Relaxed structures from a DFT study of atomic Cl adsorbed on bare Cu(100)

They can include metastable forms and reference structures, such as a clean host or a free molecule. Learned potentials proposed many of the starting structures, and made any amorphous part.

A slab (ClCu64), relaxed in r2SCAN+rVV10 with the first 32 atoms held:
65
Lattice="10.07 0 0 0 10.07 0 0 0 22" pbc="T T F"
Cu 1.259 1.259 5
Cu 3.776 1.259 5
Cu 6.294 1.259 5
Cu 8.811 1.259 5
Cu 1.259 3.776 5
Cu 3.776 3.776 5
Cu 6.294 3.776 5
Cu 8.811 3.776 5
Cu 1.259 6.294 5
Cu 3.776 6.294 5
Cu 6.294 6.294 5
Cu 8.811 6.294 5
Cu 1.259 8.811 5
Cu 3.776 8.811 5
Cu 6.294 8.811 5
Cu 8.811 8.811 5
Cu 0 0 6.78
Cu 2.518 0 6.78
Cu 5.035 0 6.78
Cu 7.553 0 6.78
Cu 0 2.518 6.78
Cu 2.518 2.518 6.78
Cu 5.035 2.518 6.78
Cu 7.553 2.518 6.78
Cu 0 5.035 6.78
Cu 2.518 5.035 6.78
Cu 5.035 5.035 6.78
Cu 7.553 5.035 6.78
Cu 0 7.553 6.78
Cu 2.518 7.553 6.78
Cu 5.035 7.553 6.78
Cu 7.553 7.553 6.78
Cu 1.251 1.259 8.563
Cu 3.777 1.259 8.561
Cu 6.302 1.259 8.563
Cu 8.812 1.259 8.581
Cu 1.271 3.789 8.59
Cu 3.776 3.791 8.585
Cu 6.281 3.789 8.591
Cu 8.811 3.768 8.564
Cu 1.272 6.294 8.584
Cu 3.776 6.294 8.557
Cu 6.279 6.294 8.585
Cu 8.81 6.294 8.561
Cu 1.271 8.8 8.59
Cu 3.776 8.798 8.585
Cu 6.281 8.799 8.59
Cu 8.811 8.819 8.564
Cu 2.517 0.018 10.301
Cu 5.035 0.018 10.301
Cu 0.002 2.52 10.312
Cu 2.518 2.5 10.301
Cu 5.035 2.5 10.302
Cu 7.551 2.519 10.312
Cu 7.568 5.035 10.301
Cu 10.051 5.035 10.301
Cu 7.569 7.553 10.301
Cu 10.051 7.553 10.301
Cu 0.002 10.069 10.312
Cu 7.551 10.069 10.312
Cu 2.482 5.002 10.365
Cu 5.066 5.003 10.367
Cu 2.482 7.587 10.365
Cu 5.066 7.586 10.367
Cl 3.759 6.295 12.002

A slab (ClCu64), relaxed in rev-vdW-DF2 with the first 32 atoms held:
65
Lattice="10.204 0 0 0 10.204 0 0 0 22.2926" pbc="T T F"
Cu 1.276 1.276 5.067
Cu 3.826 1.276 5.067
Cu 6.378 1.276 5.067
Cu 8.928 1.276 5.067
Cu 1.276 3.826 5.067
Cu 3.826 3.826 5.067
Cu 6.378 3.826 5.067
Cu 8.928 3.826 5.067
Cu 1.276 6.378 5.067
Cu 3.826 6.378 5.067
Cu 6.378 6.378 5.067
Cu 8.928 6.378 5.067
Cu 1.276 8.928 5.067
Cu 3.826 8.928 5.067
Cu 6.378 8.928 5.067
Cu 8.928 8.928 5.067
Cu 0 0 6.87
Cu 2.551 0 6.87
Cu 5.102 0 6.87
Cu 7.653 0 6.87
Cu 0 2.551 6.87
Cu 2.551 2.551 6.87
Cu 5.102 2.551 6.87
Cu 7.653 2.551 6.87
Cu 0 5.102 6.87
Cu 2.551 5.102 6.87
Cu 5.102 5.102 6.87
Cu 7.653 5.102 6.87
Cu 0 7.653 6.87
Cu 2.551 7.653 6.87
Cu 5.102 7.653 6.87
Cu 7.653 7.653 6.87
Cu 1.276 1.276 8.672
Cu 3.835 1.276 8.675
Cu 6.378 1.276 8.691
Cu 8.921 1.277 8.675
Cu 1.276 3.84 8.696
Cu 3.815 3.838 8.701
Cu 6.378 3.819 8.675
Cu 8.941 3.839 8.701
Cu 1.276 6.378 8.668
Cu 3.814 6.378 8.696
Cu 6.378 6.378 8.672
Cu 8.942 6.378 8.696
Cu 1.276 8.915 8.695
Cu 3.815 8.916 8.701
Cu 6.378 8.937 8.676
Cu 8.941 8.917 8.701
Cu 0 0.017 10.437
Cu 2.552 0.016 10.437
Cu 5.101 -0.001 10.447
Cu 7.656 -0.001 10.447
Cu -0.001 2.534 10.437
Cu 2.552 2.533 10.437
Cu 5.101 2.553 10.447
Cu 7.654 2.553 10.447
Cu 5.12 5.102 10.437
Cu 7.636 5.102 10.437
Cu 5.119 7.654 10.437
Cu 7.636 7.654 10.438
Cu 2.586 5.068 10.495
Cu 10.171 5.069 10.496
Cu 2.585 7.686 10.496
Cu 10.17 7.688 10.496
Cl 1.274 6.378 12.152

A slab (ClCu64), relaxed in vdW-DF2 with the first 32 atoms held:
65
Lattice="10.6168 0 0 0 10.6168 0 0 0 23.1946" pbc="T T F"
Cu 1.327 1.327 5.271
Cu 3.981 1.327 5.271
Cu 6.636 1.327 5.271
Cu 9.289 1.327 5.271
Cu 1.327 3.981 5.271
Cu 3.981 3.981 5.271
Cu 6.636 3.981 5.271
Cu 9.289 3.981 5.271
Cu 1.327 6.636 5.271
Cu 3.981 6.636 5.271
Cu 6.636 6.636 5.271
Cu 9.289 6.636 5.271
Cu 1.327 9.289 5.271
Cu 3.981 9.289 5.271
Cu 6.636 9.289 5.271
Cu 9.289 9.289 5.271
Cu 0 0 7.148
Cu 2.655 0 7.148
Cu 5.308 0 7.148
Cu 7.963 0 7.148
Cu 0 2.655 7.148
Cu 2.655 2.655 7.148
Cu 5.308 2.655 7.148
Cu 7.963 2.655 7.148
Cu 0 5.308 7.148
Cu 2.655 5.308 7.148
Cu 5.308 5.308 7.148
Cu 7.963 5.308 7.148
Cu 0 7.963 7.148
Cu 2.655 7.963 7.148
Cu 5.308 7.963 7.148
Cu 7.963 7.963 7.148
Cu 1.327 1.327 9.016
Cu 3.992 1.327 9.02
Cu 6.636 1.327 9.038
Cu 9.279 1.328 9.02
Cu 1.327 4 9.05
Cu 3.97 3.993 9.049
Cu 6.636 3.972 9.019
Cu 9.302 3.994 9.049
Cu 1.327 6.636 9.015
Cu 3.963 6.636 9.049
Cu 6.636 6.636 9.016
Cu 9.309 6.636 9.05
Cu 1.327 9.271 9.049
Cu 3.97 9.278 9.049
Cu 6.636 9.301 9.021
Cu 9.302 9.279 9.049
Cu 2.657 0.021 10.847
Cu 10.615 0.023 10.847
Cu 2.657 2.63 10.847
Cu 10.614 2.632 10.847
Cu 5.332 5.306 10.847
Cu 7.941 5.306 10.846
Cu 5.331 7.966 10.847
Cu 7.939 7.966 10.847
Cu 5.309 0.001 10.858
Cu 7.964 0.001 10.858
Cu 5.309 2.655 10.858
Cu 7.962 2.655 10.858
Cu 2.711 5.252 10.901
Cu 10.562 5.254 10.902
Cu 2.71 8.017 10.902
Cu 10.561 8.02 10.902
Cl 1.326 6.636 12.655

A slab (ClCu64), relaxed in RPBE with the first 32 atoms held:
65
Lattice="10.3882 0 0 0 10.3882 0 0 0 22.6952" pbc="T T F"
Cu 1.299 1.299 5.158
Cu 3.895 1.299 5.158
Cu 6.493 1.299 5.158
Cu 9.089 1.299 5.158
Cu 1.299 3.895 5.158
Cu 3.895 3.895 5.158
Cu 6.493 3.895 5.158
Cu 9.089 3.895 5.158
Cu 1.299 6.493 5.158
Cu 3.895 6.493 5.158
Cu 6.493 6.493 5.158
Cu 9.089 6.493 5.158
Cu 1.299 9.089 5.158
Cu 3.895 9.089 5.158
Cu 6.493 9.089 5.158
Cu 9.089 9.089 5.158
Cu 0 0 6.994
Cu 2.598 0 6.994
Cu 5.194 0 6.994
Cu 7.792 0 6.994
Cu 0 2.598 6.994
Cu 2.598 2.598 6.994
Cu 5.194 2.598 6.994
Cu 7.792 2.598 6.994
Cu 0 5.194 6.994
Cu 2.598 5.194 6.994
Cu 5.194 5.194 6.994
Cu 7.792 5.194 6.994
Cu 0 7.792 6.994
Cu 2.598 7.792 6.994
Cu 5.194 7.792 6.994
Cu 7.792 7.792 6.994
Cu 1.299 1.299 8.826
Cu 3.904 1.299 8.83
Cu 6.493 1.299 8.846
Cu 9.081 1.3 8.83
Cu 6.493 3.888 8.83
Cu 1.299 6.493 8.821
Cu 6.493 6.493 8.826
Cu 6.493 9.099 8.831
Cu 1.299 3.912 8.853
Cu 3.882 3.909 8.858
Cu 9.104 3.91 8.858
Cu 3.88 6.493 8.852
Cu 9.106 6.493 8.852
Cu 1.299 9.074 8.851
Cu 3.882 9.076 8.858
Cu 9.104 9.077 8.858
Cu 0.001 0.018 10.611
Cu 2.598 0.016 10.611
Cu 5.193 0 10.624
Cu 7.794 0 10.624
Cu 0 2.58 10.611
Cu 2.598 2.579 10.611
Cu 5.193 2.599 10.624
Cu 7.791 2.599 10.624
Cu 5.212 5.194 10.611
Cu 7.775 5.195 10.611
Cu 5.211 7.792 10.611
Cu 7.774 7.792 10.612
Cu 2.627 5.164 10.675
Cu 10.36 5.166 10.677
Cu 2.626 7.819 10.676
Cu 10.359 7.822 10.677
Cl 1.297 6.493 12.404

A slab (Cu64), relaxed in RPBE with the first 32 atoms held:
64
Lattice="10.3882 0 0 0 10.3882 0 0 0 22.6952" pbc="T T F"
Cu 1.299 1.299 5.158
Cu 3.895 1.299 5.158
Cu 6.493 1.299 5.158
Cu 9.089 1.299 5.158
Cu 1.299 3.895 5.158
Cu 3.895 3.895 5.158
Cu 6.493 3.895 5.158
Cu 9.089 3.895 5.158
Cu 1.299 6.493 5.158
Cu 3.895 6.493 5.158
Cu 6.493 6.493 5.158
Cu 9.089 6.493 5.158
Cu 1.299 9.089 5.158
Cu 3.895 9.089 5.158
Cu 6.493 9.089 5.158
Cu 9.089 9.089 5.158
Cu 0 0 6.994
Cu 2.598 0 6.994
Cu 5.194 0 6.994
Cu 7.792 0 6.994
Cu 0 2.598 6.994
Cu 2.598 2.598 6.994
Cu 5.194 2.598 6.994
Cu 7.792 2.598 6.994
Cu 0 5.194 6.994
Cu 2.598 5.194 6.994
Cu 5.194 5.194 6.994
Cu 7.792 5.194 6.994
Cu 0 7.792 6.994
Cu 2.598 7.792 6.994
Cu 5.194 7.792 6.994
Cu 7.792 7.792 6.994
Cu 1.299 1.299 8.835
Cu 3.895 1.299 8.836
Cu 6.493 1.299 8.835
Cu 9.089 1.299 8.836
Cu 1.299 3.895 8.836
Cu 3.896 3.895 8.836
Cu 6.493 3.895 8.836
Cu 9.09 3.896 8.835
Cu 1.299 6.493 8.835
Cu 3.896 6.492 8.836
Cu 6.493 6.493 8.835
Cu 9.091 6.494 8.835
Cu 1.299 9.089 8.836
Cu 3.895 9.09 8.836
Cu 6.493 9.091 8.835
Cu 9.09 9.09 8.836
Cu 0 0.002 10.614
Cu 2.597 0 10.614
Cu 5.195 0 10.614
Cu 7.791 0.001 10.615
Cu -0.001 2.598 10.616
Cu 2.597 2.597 10.616
Cu 5.194 2.597 10.617
Cu 7.791 2.598 10.615
Cu 0.001 5.196 10.614
Cu 2.598 5.194 10.614
Cu 5.195 5.194 10.614
Cu 7.792 5.195 10.612
Cu 0.001 7.792 10.616
Cu 2.599 7.791 10.613
Cu 5.196 7.791 10.613
Cu 7.792 7.792 10.614
